Relaxed structures: GaAs/In0.3125Al0.6875As0.9375P0.0625 on GaAs(001)

Each layer is strained to the substrate's lattice, and an alloy is one quasirandom cell.

Bulk In0.3125Al0.6875As0.9375P0.0625, strained in its (001) plane (11 Al, 15 As, 5 In and 1 P atoms), relaxed in r2SCAN+rVV10:
32
Lattice="7.9917 0 0 0 7.9917 0 0 0 11.8197" pbc="T T T"
In 4.009 0.038 0.74
In 7.978 0.027 0.746
In 4.005 3.961 0.744
Al 7.98 3.968 0.747
As 1.903 3.894 2.243
As 2.004 0.096 2.339
As 6.083 4.005 2.321
As 5.986 7.979 2.416
Al 1.989 2.019 3.768
Al 6.005 2.016 3.767
In 2.023 5.968 3.805
Al 5.962 5.973 3.814
As 0.014 2.001 5.195
As 3.985 2.014 5.181
P 4.089 5.984 5.286
As 7.894 5.991 5.303
Al 0.007 0.029 6.647
Al 0.007 3.967 6.649
Al 3.995 4.013 6.614
Al 3.995 7.98 6.612
As 5.998 0.102 8.019
As 5.989 3.893 8.001
As 2.006 4.004 8.069
As 1.995 7.985 8.086
Al 1.984 2.011 9.514
Al 6.007 2.01 9.517
Al 1.975 5.982 9.529
In 6.018 5.981 9.525
As 4.006 1.999 10.875
As 7.978 2.095 10.97
As 3.9 5.996 10.989
As 0.097 5.896 11.084

A superlattice of the two layers (15 Al, 46 As, 24 Ga, 9 In and 2 P atoms), relaxed in r2SCAN:
96
Lattice="7.9917 0 0 0 7.9917 0 0 0 34.6832" pbc="T T T"
Ga 7.977 0.012 0.747
Ga 4.024 4.025 0.71
Ga 4.023 7.965 0.672
Ga 7.977 3.982 0.76
As 5.981 0.011 2.145
As 2.016 4.003 2.116
As 2.021 7.985 2.1
As 5.987 3.986 2.163
Ga 2.014 1.995 3.517
Ga 2.003 5.997 3.529
Ga 5.993 5.997 3.544
Ga 5.982 1.995 3.564
As 0.013 1.996 4.936
As 0.005 5.996 4.943
As 3.994 5.995 4.949
As 3.986 1.997 4.96
Ga 0.004 0.002 6.353
Ga 0.005 3.995 6.353
Ga 3.993 3.998 6.358
Ga 3.993 7.99 6.358
As 1.998 0 7.764
As 5.994 0.001 7.759
As 2 3.996 7.769
As 5.993 3.995 7.764
Ga 2.001 1.995 9.173
Ga 5.99 1.995 9.174
Ga 2.001 5.997 9.171
Ga 5.99 5.997 9.171
As 0.001 1.995 10.571
As 3.994 1.988 10.591
As 0.002 5.996 10.567
As 3.993 6.004 10.588
Ga 0.002 3.998 11.967
Ga 3.99 3.997 11.98
Ga 0.002 7.989 11.975
Ga 3.99 7.991 12.025
As 1.968 -0.001 13.423
As 1.988 3.996 13.386
As 5.999 4.001 13.365
As 6.018 7.985 13.403
Ga 1.964 2.015 14.819
Ga 6.018 2.014 14.777
Ga 1.969 5.976 14.819
Ga 6.012 5.976 14.8
As 4.013 2.002 16.133
As 4 5.99 16.16
As 7.961 2.092 16.254
As 7.977 5.896 16.262
In 4.031 0.013 17.769
In 4.025 3.983 17.781
Al 7.954 3.992 17.793
In 7.952 7.99 17.791
As 2.006 0.079 19.346
As 1.903 3.914 19.252
As 6.079 4.011 19.38
As 5.98 7.975 19.474
Al 1.988 2.019 20.761
Al 6.001 2.016 20.806
In 2.022 5.969 20.833
Al 5.958 5.974 20.862
As 0.023 2.002 22.206
As 3.972 2.015 22.194
P 4.082 5.984 22.317
As 7.899 5.991 22.33
Al 3.99 4.01 23.629
Al 3.99 7.983 23.625
Al 0.01 0.033 23.658
Al 0.011 3.964 23.661
As 5.997 0.104 25.021
As 5.989 3.891 25.004
As 2.005 4.003 25.079
As 1.994 7.986 25.095
Al 1.985 2.011 26.513
Al 6.006 2.01 26.514
Al 1.977 5.982 26.528
In 6.018 5.983 26.524
As 4.006 2 27.865
As 7.979 2.094 27.958
As 3.898 5.998 27.987
As 0.101 5.897 28.078
Al 7.986 3.964 29.547
In 4.006 0.044 29.551
In 7.983 0.03 29.552
In 4.003 3.958 29.551
As 1.9 3.88 31.048
As 6.09 4.002 31.108
As 2.003 0.108 31.153
As 5.99 7.98 31.213
Al 1.984 2.023 32.594
Al 6.012 2.019 32.551
In 2.026 5.963 32.586
Al 5.967 5.967 32.591
As 4.01 2.023 33.965
As 7.982 2.003 34.004
P 4.096 5.973 34.04
As 7.897 5.987 34.07
